Relaxed point defects in SnGeTi2Ru4 (I41/amd)

Each is one defect in a periodic cell, named by the atoms that it adds and removes. Nearby atoms may have rearranged, and its site needn't be the most stable one. Unless it was free, the lattice is the bulk crystal's, which may come from another functional.

One interstitial Ti atom (Ge10Ru40Sn10Ti21, charge +2), loosely relaxed in r2SCAN:
81
Lattice="9.2314 3.0771 -6.1377 -3.0771 9.2314 -6.1377 9.2314 3.0771 6.1377" pbc="T T T"
Sn 6.201 9.236 -9.229
Ti 6.188 12.312 -9.246
Ge 9.237 12.313 -9.247
Ru 4.64 7.637 -7.686
Ru 7.725 7.594 -7.736
Ru 4.63 10.844 -7.701
Ru 10.791 10.829 -7.705
Ru 7.715 10.871 -7.668
Ti 6.159 9.242 -6.301
Ti 9.543 12.48 -6.319
Ge 6.147 6.103 -6.181
Ti 9.297 6.09 -6.181
Ti 0.034 9.233 -6.15
Sn 9.261 9.168 -6.171
Ti 3.113 6.172 -6.137
Sn -3.04 9.227 -6.138
Ti 12.301 9.18 -6.111
Sn 3.118 9.254 -6.14
Ge 12.359 12.317 -6.071
Ti 7.932 11.311 -5.089
Ru 7.717 7.386 -4.782
Ru 7.652 4.527 -4.597
Ru 4.685 4.632 -4.606
Ru 10.878 4.607 -4.618
Ru -1.436 7.693 -4.632
Ru 1.507 7.712 -4.618
Ru 4.715 7.726 -4.595
Ru 10.868 7.659 -4.614
Ru 13.823 10.747 -4.58
Ru 4.719 10.784 -4.593
Ru 10.855 10.817 -4.635
Ru 13.812 13.835 -4.584
Ru 7.221 9.57 -4.097
Ti 3.095 3.097 -3.086
Ge 6.166 3.096 -3.066
Ti 6.19 6.143 -3.117
Sn 9.263 6.137 -3.071
Ti 0.022 6.164 -3.081
Sn 3.097 6.153 -3.092
Ti 12.332 6.172 -3.087
Ti 3.003 9.241 -3.105
Ge 12.356 9.234 -3.089
Ti 15.424 9.232 -3.086
Ti 9.425 9.286 -3.087
Ti 6.183 12.31 -3.056
Ti 12.354 12.311 -3.076
Sn 9.305 12.347 -3.011
Ge 5.689 9.182 -2.599
Ru 1.581 1.596 -1.554
Ru 1.565 4.55 -1.557
Ru 7.683 4.586 -1.574
Ru 13.888 4.629 -1.582
Ru 16.966 7.733 -1.558
Ru 7.686 7.783 -1.587
Ru 13.867 7.76 -1.553
Ru 4.657 1.619 -1.536
Ru 4.627 4.563 -1.537
Ru 10.807 4.573 -1.549
Ru 10.798 7.767 -1.549
Ru 7.702 10.713 -1.528
Ru 10.827 10.72 -1.528
Ru 4.49 7.665 -1.404
Ru 4.508 10.791 -1.422
Ge 9.076 3.215 -0.126
Ge 3.112 3.073 -0.03
Ti 6.162 3.09 -0.003
Sn 6.185 6.159 -0.01
Ti 9.263 6.195 -0.018
Sn 12.309 6.191 0.005
Ti 15.396 6.213 0.02
Ge 9.249 9.236 -0.033
Ti 6.187 9.233 0.078
Ru 4.586 1.554 1.523
Ru 4.578 4.614 1.52
Ru 7.783 4.647 1.525
Ru 10.718 4.619 1.539
Ru 13.952 4.662 1.534
Ru 7.788 7.701 1.502
Ru 10.726 7.74 1.509
Sn 6.195 3.113 3.027
Ge 9.275 6.161 3.04

One interstitial Ti atom (Ge10Ru40Sn10Ti21, charge +4), loosely relaxed in r2SCAN:
81
Lattice="9.2314 3.0771 -6.1377 -3.0771 9.2314 -6.1377 9.2314 3.0771 6.1377" pbc="T T T"
Sn 6.195 9.256 -9.166
Ti 6.157 12.3 -9.205
Ge 9.187 12.285 -9.237
Ru 7.711 7.599 -7.671
Ru 4.614 10.822 -7.673
Ru 7.702 10.839 -7.669
Ru 4.64 7.62 -7.633
Ru 10.783 10.889 -7.65
Ge 12.3 12.986 -6.729
Sn 9.209 9.197 -6.191
Ti 9.224 6.132 -6.122
Ti 3.067 6.153 -6.129
Ge 6.156 6.158 -6.135
Sn -3.051 9.219 -6.117
Ti -0.003 9.203 -6.138
Sn 3.074 9.216 -6.122
Ti 6.163 9.222 -6.13
Ti 9.246 12.299 -6.137
Ti 12.29 11.329 -5.266
Ru 10.85 13.799 -4.657
Ru 4.675 4.611 -4.6
Ru 7.621 4.599 -4.612
Ru 10.807 4.6 -4.604
Ru -1.475 7.67 -4.605
Ru 1.477 7.683 -4.586
Ru 4.668 7.682 -4.588
Ru 7.613 7.667 -4.601
Ru 10.776 7.657 -4.607
Ru 4.693 10.764 -4.64
Ru 7.631 10.772 -4.635
Ru 13.774 13.796 -4.639
Ru 10.54 10.516 -4.355
Ru 14.073 10.523 -4.365
Ti 3.076 9.235 -3.179
Ti 3.081 3.064 -3.101
Ge 6.163 3.05 -3.1
Ti 0.015 6.135 -3.075
Ti 6.129 6.147 -3.052
Sn 9.205 6.125 -3.055
Sn 3.075 6.166 -3.051
Ti 12.235 6.201 -3.122
Ge 6.177 9.208 -3.101
Ti 9.106 9.14 -2.974
Ti 15.502 9.134 -2.983
Ge 12.305 9.179 -3.014
Sn 9.209 12.345 -3.028
Ti 12.313 12.361 -2.87
Ru 13.644 4.684 -1.718
Ru 4.817 10.828 -1.712
Ru 1.537 4.527 -1.55
Ru 4.612 4.516 -1.556
Ru 1.54 1.61 -1.53
Ru 4.631 1.608 -1.538
Ru 7.67 4.523 -1.55
Ru 10.741 4.546 -1.539
Ru 7.657 7.725 -1.513
Ru 10.74 7.746 -1.515
Ru 13.842 7.742 -1.531
Ru 16.97 7.723 -1.534
Ru 4.594 7.805 -1.497
Ru 7.708 10.688 -1.521
Ru 10.757 10.693 -1.496
Ti 3.076 5.867 -0.074
Ge 3.054 3.019 0.016
Ti 6.169 3.052 0.008
Ge 9.251 3.083 -0.023
Sn 6.166 6.099 -0.033
Ti 9.23 6.142 -0.006
Sn 12.291 6.166 0.002
Ti 15.385 6.302 -0.005
Ti 6.139 9.212 0.025
Ge 9.224 9.215 0.026
Ru 4.527 1.522 1.507
Ru 4.562 4.568 1.532
Ru 7.78 4.595 1.52
Ru 10.738 4.622 1.511
Ru 7.78 7.681 1.531
Ru 10.726 7.69 1.543
Sn 6.163 3.079 3.025
Ti 9.301 3.11 3.006
Ge 9.251 6.145 3.041

One interstitial Ti atom (Ge10Ru40Sn10Ti21, charge -2), loosely relaxed in r2SCAN:
81
Lattice="9.2314 3.0771 -6.1377 -3.0771 9.2314 -6.1377 9.2314 3.0771 6.1377" pbc="T T T"
Ge 9.229 12.306 -9.252
Sn 6.148 9.214 -9.221
Ru 10.653 10.783 -7.835
Ru 4.644 7.632 -7.657
Ru 7.702 7.636 -7.682
Ru 4.601 10.833 -7.696
Ru 7.642 10.823 -7.714
Ru 10.778 13.774 -7.65
Ti 9.25 6.143 -6.161
Ge 6.157 6.174 -6.155
Ti 0.006 9.213 -6.181
Sn 3.077 9.25 -6.156
Ti 6.141 9.25 -6.161
Ti 8.929 12.438 -6.228
Ge 12.729 12.695 -6.228
Ti 3.04 6.178 -6.128
Sn 9.245 9.226 -6.123
Ti 10.993 11.393 -5.56
Ru 10.858 7.486 -4.668
Ru 7.574 10.794 -4.653
Ru 13.788 10.829 -4.654
Ru 7.628 4.646 -4.622
Ru 10.834 4.561 -4.598
Ru 4.681 4.683 -4.616
Ru -1.484 7.677 -4.624
Ru 1.472 7.707 -4.634
Ru 4.656 7.722 -4.612
Ru 7.583 7.68 -4.623
Ru 4.655 10.792 -4.634
Ru 13.872 13.956 -4.544
Ru 10.738 10.016 -3.943
Sn 9.314 12.26 -3.177
Ti 3.088 3.071 -3.109
Ge 6.158 3.122 -3.067
Ti 9.252 3.095 -3.073
Ti -0.021 6.135 -3.094
Ti 12.296 6.124 -3.08
Sn 3.067 6.167 -3.081
Ti 6.118 6.177 -3.076
Sn 9.199 6.159 -3.096
Ti 3.029 9.22 -3.093
Ge 6.099 9.237 -3.105
Ti 15.428 9.248 -3.098
Ti 12.288 12.306 -3.113
Ti 8.975 9.116 -2.967
Ge 12.586 9.127 -2.956
Ru 1.56 1.581 -1.593
Ru 4.609 1.611 -1.56
Ru 1.53 4.533 -1.571
Ru 4.606 4.554 -1.556
Ru 10.735 4.612 -1.58
Ru 16.935 7.765 -1.571
Ru 7.68 10.728 -1.554
Ru 4.723 10.818 -1.646
Ru 7.673 4.572 -1.546
Ru 7.615 7.697 -1.482
Ru 10.761 7.729 -1.538
Ru 13.901 7.73 -1.504
Ru 4.586 7.791 -1.53
Ru 10.762 10.722 -1.41
Sn 0.029 0.042 -0.019
Ge 3.075 3.019 -0.037
Ti 6.146 3.065 -0.023
Ge 9.153 3.079 -0.03
Ti 3.054 6.027 -0.006
Sn 6.106 6.14 0.007
Ti 9.226 6.173 -0.019
Sn 12.326 6.179 0.003
Ti 15.401 6.242 0.008
Ti 6.23 9.243 0.01
Ge 9.245 9.241 0.003
Ru 4.552 1.54 1.521
Ru 4.573 4.581 1.519
Ru 7.744 4.627 1.515
Ru 10.685 4.657 1.517
Ru 13.986 4.744 1.549
Ru 7.752 7.675 1.515
Ru 10.703 7.693 1.52
Ti 9.265 3.122 3.023
Sn 6.148 3.075 3.052
Ge 9.229 6.163 3.059

One interstitial Ti atom (Ge10Ru40Sn10Ti21, charge -4), loosely relaxed in r2SCAN:
81
Lattice="9.2314 3.0771 -6.1377 -3.0771 9.2314 -6.1377 9.2314 3.0771 6.1377" pbc="T T T"
Sn 6.153 9.205 -9.21
Ti 6.153 12.291 -9.218
Ge 9.225 12.314 -9.227
Ru 10.758 10.893 -7.798
Ru 7.705 7.613 -7.677
Ru 4.61 10.816 -7.664
Ru 7.669 10.836 -7.688
Ru 10.761 13.835 -7.693
Ru 4.735 7.714 -7.529
Ti 9.11 6.048 -6.224
Sn 9.25 9.224 -6.174
Ti 9.088 12.415 -6.241
Ge 12.4 12.378 -6.202
Ge 6.183 6.157 -6.075
Ti -0.005 9.197 -6.14
Sn 3.055 9.241 -6.133
Ti 6.176 9.275 -6.108
Ti 3.074 6.158 -6.018
Ru 10.687 7.25 -5.023
Ru 10.658 11.221 -5.04
Ru 10.842 4.475 -4.577
Ru 4.694 4.642 -4.562
Ru 7.632 4.587 -4.59
Ru -1.479 7.629 -4.603
Ru 1.468 7.69 -4.605
Ru 4.658 7.728 -4.564
Ru 7.568 7.701 -4.598
Ru 13.763 10.707 -4.551
Ru 4.662 10.786 -4.616
Ru 7.583 10.808 -4.625
Ru 13.805 13.821 -4.587
Ti 11.187 9.253 -4.177
Ti 3.084 3.062 -3.094
Ti 0.01 6.146 -3.06
Sn 3.074 6.157 -3.072
Ti 6.159 6.157 -3.062
Sn 9.237 6.187 -3.099
Ti 12.251 6.213 -3.113
Ti 15.468 9.218 -3.095
Ti 3.056 9.253 -3.085
Ge 6.134 9.251 -3.079
Ti 12.259 12.241 -3.111
Ti 6.176 12.305 -3.085
Sn 9.263 12.279 -3.085
Ge 6.179 3.066 -3.044
Ti 9.044 9.228 -3.026
Ge 12.736 9.222 -2.569
Ru 1.538 4.483 -1.651
Ru 1.548 1.54 -1.56
Ru 10.719 4.599 -1.576
Ru 16.924 7.694 -1.576
Ru 4.626 10.714 -1.554
Ru 4.619 1.587 -1.548
Ru 4.64 4.542 -1.541
Ru 7.696 4.562 -1.543
Ru 7.681 7.733 -1.497
Ru 4.641 7.767 -1.539
Ru 10.782 7.785 -1.508
Ru 7.685 10.701 -1.504
Ru 10.79 10.671 -1.497
Ru 14 7.687 -1.386
Ti 3.108 6.157 -0.175
Ge 3.163 2.996 -0.074
Ti 6.164 3.09 0.012
Ge 9.206 3.09 -0.025
Sn 6.149 6.13 0.029
Ti 15.413 6.121 0.041
Ti 9.248 6.174 -0.016
Sn 12.307 6.173 0.002
Ti 6.164 9.201 0.037
Ge 9.252 9.224 0.016
Sn 6.156 12.279 0.009
Ru 4.55 1.544 1.525
Ru 7.794 4.606 1.523
Ru 10.716 4.634 1.522
Ru 7.775 7.672 1.539
Ru 10.717 7.703 1.526
Ru 4.5 4.652 1.579
Ru 13.949 4.738 1.565
Sn 6.14 3.084 3.03
Ge 9.246 6.13 3.053

One interstitial Ti atom (Ge10Ru40Sn10Ti21, charge +1, atomic moments summing to 1 μB), relaxed in r2SCAN:
81
Lattice="9.2314 3.0771 -6.1377 -3.0771 9.2314 -6.1377 9.2314 3.0771 6.1377" pbc="T T T"
Ge 9.222 12.294 -9.254
Sn 6.177 9.226 -9.21
Ti 6.186 12.304 -9.239
Ru 4.638 7.63 -7.678
Ru 7.707 7.613 -7.697
Ru 4.613 10.833 -7.704
Ru 7.7 10.842 -7.705
Ru 10.804 10.806 -7.707
Ti 9.66 12.515 -6.378
Ge 6.157 6.116 -6.169
Sn 3.102 9.241 -6.152
Ti 6.196 9.223 -6.155
Ti 9.242 6.132 -6.137
Ti 0.018 9.224 -6.141
Sn 9.229 9.178 -6.124
Ge 12.409 12.305 -6.101
Ti 7.994 11.5 -5.296
Ru 7.594 7.523 -4.677
Ru 4.69 4.604 -4.613
Ru 7.644 4.565 -4.604
Ru 10.861 4.62 -4.612
Ru -1.46 7.694 -4.601
Ru 1.494 7.701 -4.619
Ru 4.646 7.652 -4.632
Ru 10.874 7.666 -4.609
Ru 13.824 10.746 -4.588
Ru 4.685 10.759 -4.611
Ru 10.876 10.804 -4.646
Ru 13.805 13.836 -4.596
Ru 10.877 13.867 -4.596
Ru 7.46 10.028 -3.944
Ti 3.08 3.078 -3.079
Ge 6.166 3.078 -3.068
Sn 3.081 6.121 -3.089
Ti 6.16 6.124 -3.113
Sn 9.243 6.148 -3.083
Ti 0.007 6.163 -3.073
Ti 12.331 6.163 -3.088
Ti 3.03 9.221 -3.12
Ge 12.38 9.237 -3.083
Ti 15.415 9.237 -3.076
Ti 6.214 12.295 -3.072
Ti 12.343 12.295 -3.072
Ti 9.489 9.194 -3.038
Sn 9.25 12.292 -3.014
Ge 5.765 9.032 -2.864
Ru 7.666 4.59 -1.587
Ru 13.933 4.647 -1.632
Ru 13.875 7.741 -1.552
Ru 7.681 7.778 -1.584
Ru 1.556 1.607 -1.533
Ru 4.635 1.597 -1.546
Ru 4.62 4.547 -1.535
Ru 1.549 4.554 -1.535
Ru 10.796 4.554 -1.535
Ru 4.525 7.668 -1.454
Ru 10.811 7.722 -1.525
Ru 16.956 7.753 -1.541
Ru 4.585 10.716 -1.499
Ru 10.827 10.703 -1.527
Ru 7.707 10.723 -1.408
Ge 8.992 3.2 -0.122
Sn 0.011 0.003 0.004
Ge 3.102 3.066 -0.026
Ti 6.132 3.072 -0.006
Ti 3.075 6.107 0.012
Sn 6.177 6.158 -0.011
Ti 9.254 6.198 -0.013
Sn 12.323 6.17 0.014
Ti 15.418 6.182 -0.004
Ti 6.192 9.24 0.028
Ge 9.238 9.234 -0.002
Ti 12.337 9.225 -0.008
Ru 4.584 1.553 1.526
Ru 4.578 4.61 1.521
Ru 7.77 4.655 1.53
Ru 10.702 4.663 1.546
Ru 7.776 7.696 1.52
Ru 10.719 7.731 1.513
Sn 6.227 3.119 3.024
Ge 9.26 6.17 3.064

One interstitial Ti atom (Ge10Ru40Sn10Ti21, charge +3, atomic moments summing to 0.9 μB), loosely relaxed in r2SCAN:
81
Lattice="9.2314 3.0771 -6.1377 -3.0771 9.2314 -6.1377 9.2314 3.0771 6.1377" pbc="T T T"
Sn 6.195 9.255 -9.168
Ti 6.156 12.301 -9.205
Ge 9.192 12.285 -9.235
Ru 7.71 7.598 -7.669
Ru 4.615 10.821 -7.675
Ru 7.703 10.841 -7.67
Ru 4.642 7.62 -7.633
Ru 10.78 10.883 -7.65
Ge 12.302 12.984 -6.717
Sn 9.205 9.195 -6.189
Ge 6.173 12.313 -6.159
Ti 9.229 6.132 -6.123
Ti 3.067 6.154 -6.131
Ge 6.155 6.158 -6.132
Sn -3.051 9.221 -6.12
Ti -0.005 9.202 -6.139
Sn 3.076 9.214 -6.122
Ti 6.164 9.221 -6.13
Ti 9.247 12.295 -6.132
Ti 12.293 11.334 -5.255
Ru 4.676 4.613 -4.6
Ru 7.623 4.601 -4.611
Ru 10.81 4.599 -4.605
Ru -1.475 7.671 -4.605
Ru 1.476 7.683 -4.588
Ru 4.668 7.681 -4.588
Ru 7.613 7.665 -4.601
Ru 10.779 7.655 -4.611
Ru 4.691 10.765 -4.643
Ru 7.626 10.771 -4.631
Ru 10.845 13.817 -4.65
Ru 13.776 13.806 -4.639
Ru 10.534 10.509 -4.356
Ru 14.077 10.52 -4.362
Ti 3.073 9.234 -3.177
Ti 3.081 3.065 -3.1
Ge 6.164 3.053 -3.1
Ti 0.013 6.137 -3.076
Ti 6.131 6.147 -3.055
Sn 9.207 6.125 -3.055
Sn 3.073 6.166 -3.054
Ti 12.239 6.198 -3.121
Ge 6.171 9.208 -3.101
Ti 9.106 9.137 -2.975
Ti 15.503 9.133 -2.985
Ge 12.304 9.179 -3.013
Sn 9.21 12.343 -3.032
Ti 12.313 12.359 -2.879
Ru 13.651 4.68 -1.712
Ru 4.809 10.827 -1.707
Ru 1.538 4.529 -1.55
Ru 4.61 4.517 -1.554
Ru 1.541 1.609 -1.532
Ru 4.631 1.602 -1.541
Ru 7.671 4.522 -1.55
Ru 10.744 4.545 -1.538
Ru 7.656 7.725 -1.513
Ru 10.741 7.745 -1.517
Ru 13.842 7.744 -1.532
Ru 16.97 7.725 -1.536
Ru 4.599 7.798 -1.502
Ru 7.703 10.686 -1.523
Ru 10.754 10.693 -1.495
Ti 3.076 5.881 -0.072
Ge 3.058 3.02 0.012
Ti 6.165 3.054 0.006
Sn 6.168 6.099 -0.033
Ti 9.23 6.14 -0.007
Sn 12.291 6.168 0.001
Ti 15.386 6.308 -0.006
Ti 6.138 9.207 0.025
Ge 9.223 9.213 0.027
Ru 4.529 1.521 1.504
Ru 4.562 4.568 1.529
Ru 7.78 4.594 1.519
Ru 10.737 4.622 1.511
Ru 7.782 7.68 1.531
Ru 10.725 7.69 1.543
Sn 6.163 3.079 3.024
Ti 9.3 3.111 3.008
Ge 9.251 6.147 3.041

One interstitial Ti atom (Ge10Ru40Sn10Ti21, charge -1, atomic moments summing to 0.9 μB), loosely relaxed in r2SCAN:
81
Lattice="9.2314 3.0771 -6.1377 -3.0771 9.2314 -6.1377 9.2314 3.0771 6.1377" pbc="T T T"
Sn 6.145 9.213 -9.226
Ge 9.238 12.3 -9.247
Ru 10.703 10.798 -7.785
Ru 4.641 7.635 -7.661
Ru 7.702 7.642 -7.682
Ru 4.603 10.831 -7.699
Ru 7.649 10.821 -7.718
Ru 10.792 13.769 -7.654
Ti 8.924 12.427 -6.256
Ge 12.734 12.655 -6.305
Ti 9.245 6.144 -6.161
Ge 6.16 6.169 -6.159
Ti 0.002 9.213 -6.172
Ti 6.147 9.247 -6.162
Ti 3.042 6.173 -6.128
Sn 3.078 9.25 -6.148
Sn 9.253 9.237 -6.118
Ti 10.971 11.456 -5.442
Ru 10.856 7.494 -4.673
Ru 7.578 10.796 -4.654
Ru 13.762 10.851 -4.672
Ru 7.627 4.639 -4.625
Ru 10.831 4.561 -4.597
Ru 4.683 4.671 -4.618
Ru -1.487 7.678 -4.622
Ru 1.472 7.708 -4.616
Ru 4.662 7.715 -4.622
Ru 7.585 7.679 -4.627
Ru 4.658 10.795 -4.64
Ru 13.848 13.933 -4.566
Ru 10.73 10.016 -3.922
Ti 3.086 3.079 -3.105
Ge 6.155 3.114 -3.074
Ti 9.239 3.089 -3.087
Ti -0.011 6.149 -3.083
Ti 12.292 6.127 -3.088
Sn 3.068 6.164 -3.089
Ti 6.123 6.165 -3.08
Sn 9.199 6.155 -3.1
Ti 3.04 9.223 -3.109
Ge 6.103 9.237 -3.118
Ti 15.434 9.249 -3.094
Sn 9.295 12.265 -3.144
Ti 12.286 12.314 -3.062
Ti 8.96 9.107 -2.96
Ge 12.595 9.124 -2.963
Ru 4.73 10.822 -1.661
Ru 1.559 1.587 -1.587
Ru 4.61 1.615 -1.554
Ru 1.529 4.541 -1.57
Ru 4.602 4.559 -1.553
Ru 10.733 4.607 -1.584
Ru 4.605 7.78 -1.559
Ru 16.933 7.764 -1.572
Ru 7.671 4.57 -1.548
Ru 7.619 7.695 -1.483
Ru 10.762 7.729 -1.543
Ru 13.901 7.727 -1.506
Ru 7.676 10.726 -1.549
Ru 10.762 10.715 -1.398
Sn 0.024 0.039 -0.018
Ge 3.072 3.022 -0.033
Ti 6.15 3.071 -0.025
Ge 9.155 3.082 -0.031
Ti 3.052 6.038 -0.03
Sn 6.108 6.147 0.011
Ti 9.229 6.173 -0.021
Sn 12.326 6.177 -0.003
Ti 15.398 6.223 0.007
Ti 6.227 9.241 0.009
Ge 9.243 9.239 0.009
Ru 4.549 1.541 1.522
Ru 4.569 4.588 1.51
Ru 7.75 4.631 1.513
Ru 10.691 4.655 1.516
Ru 13.961 4.714 1.544
Ru 7.754 7.681 1.518
Ru 10.702 7.691 1.521
Sn 6.148 3.081 3.044
Ti 9.268 3.128 3.019
Ge 9.229 6.165 3.061

One interstitial Ru atom (Ge10Ru41Sn10Ti20, charge +2), loosely relaxed in r2SCAN:
81
Lattice="9.2314 3.0771 -6.1377 -3.0771 9.2314 -6.1377 9.2314 3.0771 6.1377" pbc="T T T"
Sn 6.162 9.228 -9.209
Ti 6.155 12.285 -9.224
Ge 9.231 12.278 -9.222
Ru 7.709 7.627 -7.68
Ru 4.618 10.823 -7.669
Ru 7.688 10.837 -7.683
Ru 10.762 10.874 -7.73
Ru 10.759 13.81 -7.688
Ru 4.747 7.717 -7.538
Ti 9.102 6.032 -6.223
Sn 9.246 9.236 -6.158
Ti 9.114 12.421 -6.212
Ge 12.389 12.401 -6.206
Ge 6.17 6.145 -6.092
Ti 3.071 6.16 -6.073
Ti -0.01 9.197 -6.141
Sn 3.073 9.236 -6.138
Ti 6.189 9.282 -6.106
Ru 10.741 7.214 -4.941
Ru 10.736 11.212 -4.9
Ru 10.837 4.482 -4.57
Ru 4.668 4.648 -4.587
Ru 7.615 4.59 -4.597
Ru -1.475 7.633 -4.626
Ru 1.474 7.683 -4.632
Ru 4.678 7.72 -4.577
Ru 7.622 7.677 -4.62
Ru 1.48 10.741 -4.602
Ru 4.683 10.783 -4.613
Ru 7.633 10.816 -4.625
Ru 13.771 10.752 -4.601
Ru 13.8 13.844 -4.584
Ru 11.174 9.197 -4.027
Ti 3.062 3.091 -3.098
Ti 0.009 6.149 -3.066
Sn 9.209 6.134 -3.075
Ti 12.289 6.11 -3.091
Sn 3.06 6.16 -3.078
Ti 6.136 6.151 -3.076
Ti 3.069 9.231 -3.088
Ge 6.123 9.241 -3.081
Ti 15.509 9.229 -3.087
Sn 9.225 12.347 -3.068
Ti 12.295 12.342 -3.092
Ge 6.165 3.088 -3.047
Ti 9.019 9.231 -3.022
Ge 12.868 9.236 -2.662
Ru 4.637 1.59 -1.55
Ru 1.535 4.518 -1.586
Ru 10.739 4.574 -1.568
Ru 16.909 7.709 -1.573
Ru 4.627 10.713 -1.554
Ru 10.785 10.697 -1.56
Ru 1.534 1.578 -1.54
Ru 4.614 4.553 -1.541
Ru 7.683 4.554 -1.538
Ru 7.664 7.741 -1.529
Ru 4.616 7.753 -1.538
Ru 10.768 7.769 -1.547
Ru 7.67 10.717 -1.541
Ru 13.972 7.667 -1.416
Ge 3.181 2.965 -0.08
Ti 3.101 6.156 -0.131
Ti 6.166 3.073 -0.004
Ge 9.204 3.088 -0.031
Sn 6.142 6.141 0
Ti 15.4 6.123 0.035
Ti 9.221 6.166 -0.023
Sn 12.291 6.169 -0.003
Ti 6.153 9.221 0.019
Ge 9.236 9.23 -0.02
Sn 6.15 12.285 0.003
Ru 4.532 4.617 1.533
Ru 7.744 4.612 1.525
Ru 10.676 4.642 1.525
Ru 7.747 7.677 1.526
Ru 10.693 7.703 1.509
Ru 13.921 4.74 1.564
Sn 6.143 3.057 3.038
Ti 9.231 3.089 3.055
Ge 9.243 6.157 3.055

One interstitial Ru atom (Ge10Ru41Sn10Ti20, charge -2), loosely relaxed in r2SCAN:
81
Lattice="9.2314 3.0771 -6.1377 -3.0771 9.2314 -6.1377 9.2314 3.0771 6.1377" pbc="T T T"
Sn 6.156 9.214 -9.227
Ge 9.226 12.306 -9.24
Ru 10.757 10.823 -7.831
Ru 4.652 7.635 -7.65
Ru 7.712 7.649 -7.676
Ru 4.598 10.826 -7.707
Ru 7.64 10.829 -7.716
Ru 10.786 13.756 -7.647
Ge 12.698 12.438 -6.295
Ge 6.165 6.163 -6.154
Ti 9.24 6.157 -6.163
Ti -0.003 9.218 -6.175
Sn 3.065 9.245 -6.161
Ti 6.127 9.248 -6.172
Ti 8.908 12.358 -6.189
Ti 3.056 6.175 -6.127
Ti 12.293 9.24 -6.145
Sn 9.256 9.287 -6.111
Ru 10.839 11.599 -5.367
Ru 10.876 7.517 -4.706
Ru 7.634 4.633 -4.625
Ru 10.823 4.566 -4.613
Ru 4.68 4.673 -4.622
Ru -1.483 7.677 -4.625
Ru 1.466 7.697 -4.626
Ru 4.658 7.713 -4.63
Ru 7.584 7.685 -4.647
Ru 4.617 10.795 -4.641
Ru 7.493 10.785 -4.635
Ru 13.823 10.767 -4.616
Ru 13.825 13.886 -4.594
Ru 10.856 9.95 -3.885
Ti 3.065 3.092 -3.098
Ge 6.163 3.124 -3.064
Ti 9.231 3.086 -3.101
Ti 12.296 6.105 -3.096
Ti 0.009 6.172 -3.07
Sn 3.073 6.156 -3.094
Ti 6.138 6.15 -3.099
Sn 9.213 6.184 -3.114
Ti 3.045 9.224 -3.115
Ge 6.079 9.237 -3.112
Ti 8.921 9.196 -3.06
Ti 15.475 9.243 -3.093
Sn 9.255 12.271 -3.139
Ti 12.292 12.304 -3.108
Ge 12.699 9.087 -2.938
Ru 1.544 1.593 -1.577
Ru 4.604 1.616 -1.55
Ru 1.533 4.558 -1.556
Ru 4.604 4.569 -1.552
Ru 7.68 4.571 -1.562
Ru 10.714 4.615 -1.605
Ru 4.652 7.747 -1.591
Ru 10.789 7.788 -1.592
Ru 16.932 7.758 -1.559
Ru 4.677 10.769 -1.609
Ru 7.654 7.712 -1.504
Ru 13.926 7.703 -1.477
Ru 7.658 10.731 -1.544
Ru 10.762 10.726 -1.421
Sn 0.007 0.023 -0.016
Ge 3.083 3.039 -0.043
Ti 6.138 3.073 -0.032
Ge 9.137 3.095 -0.035
Sn 6.14 6.144 -0.005
Ti 9.228 6.183 -0.036
Sn 12.297 6.166 -0.019
Ti 15.392 6.171 0.03
Ti 6.23 9.229 0.01
Ge 9.242 9.239 -0.013
Ru 4.537 1.533 1.52
Ru 4.587 4.575 1.498
Ru 7.743 4.631 1.517
Ru 10.664 4.656 1.519
Ru 7.777 7.688 1.517
Ru 10.703 7.698 1.508
Ru 13.946 4.804 1.6
Ti 9.225 3.121 3.044
Sn 6.143 3.066 3.057
Ge 9.236 6.174 3.069
